Relaxed crystal structures

Pd4SbP (Cmc21), relaxed in r2SCAN:
{"group": "Cmc2_1", "cell": {"a": 3.655, "b": 15.671, "c": 6.824}, "sites": [["Pd", "4a", 0, 0.0238, 0], ["Pd", "4a", 0, 0.1639, 0.4449], ["Pd", "4a", 0, 0.3417, 0.6153], ["Pd", "4a", 0, 0.4235, 0.2106], ["Sb", "4a", 0, 0.1996, 0.84], ["P", "4a", 0, 0.4418, 0.8653]]}

Pd4P (P-421c), relaxed in r2SCAN:
{"group": "P-42_1c", "cell": {"a": 5.115, "c": 5.596}, "sites": [["P", "2a", 0, 0, 0], ["Pd", "8e", 0.3574, 0.2347, 0.1569]]}

Pd5P (Cmcm), relaxed in r2SCAN:
{"group": "Cmcm", "cell": {"a": 3.629, "b": 9.001, "c": 10.717}, "sites": [["Pd", "8f", 0, 0.1532, 0.0515], ["Pd", "8f", 0, 0.4423, 0.1254], ["Pd", "4c", 0, 0.7371, 0.25], ["P", "4c", 0, 0.0411, 0.25]]}

Pd5B (Cmcm), relaxed in r2SCAN:
{"group": "Cmcm", "cell": {"a": 2.81, "b": 9.221, "c": 12.551}, "sites": [["Pd", "8f", 0, 0.1394, 0.0499], ["Pd", "8f", 0, 0.409, 0.1401], ["Pd", "4c", 0, 0.676, 0.25], ["B", "4c", 0, 0.001, 0.25]]}

Pd8SbP (P-4), relaxed in r2SCAN:
{"group": "P-4", "cell": {"a": 5.232, "c": 5.774}, "sites": [["P", "1a", 0, 0, 0], ["Sb", "1d", 0.5, 0.5, 0.5], ["Pd", "4h", 0.3676, 0.2205, 0.1371], ["Pd", "4h", 0.7464, 0.8902, 0.6665]]}

Pd4P (I422), relaxed in r2SCAN:
{"group": "I422", "cell": {"a": 5.582, "c": 4.81}, "sites": [["P", "2a", 0, 0, 0], ["Pd", "8j", 0.1688, 0.6688, 0.25]]}

Pd8Sb (I4/mmm), relaxed in r2SCAN:
{"group": "I4/mmm", "cell": {"a": 8.303, "c": 4.024}, "sites": [["Sb", "2a", 0, 0, 0], ["Pd", "8h", 0.3329, 0.3329, 0], ["Pd", "8i", 0.3336, 0, 0]]}
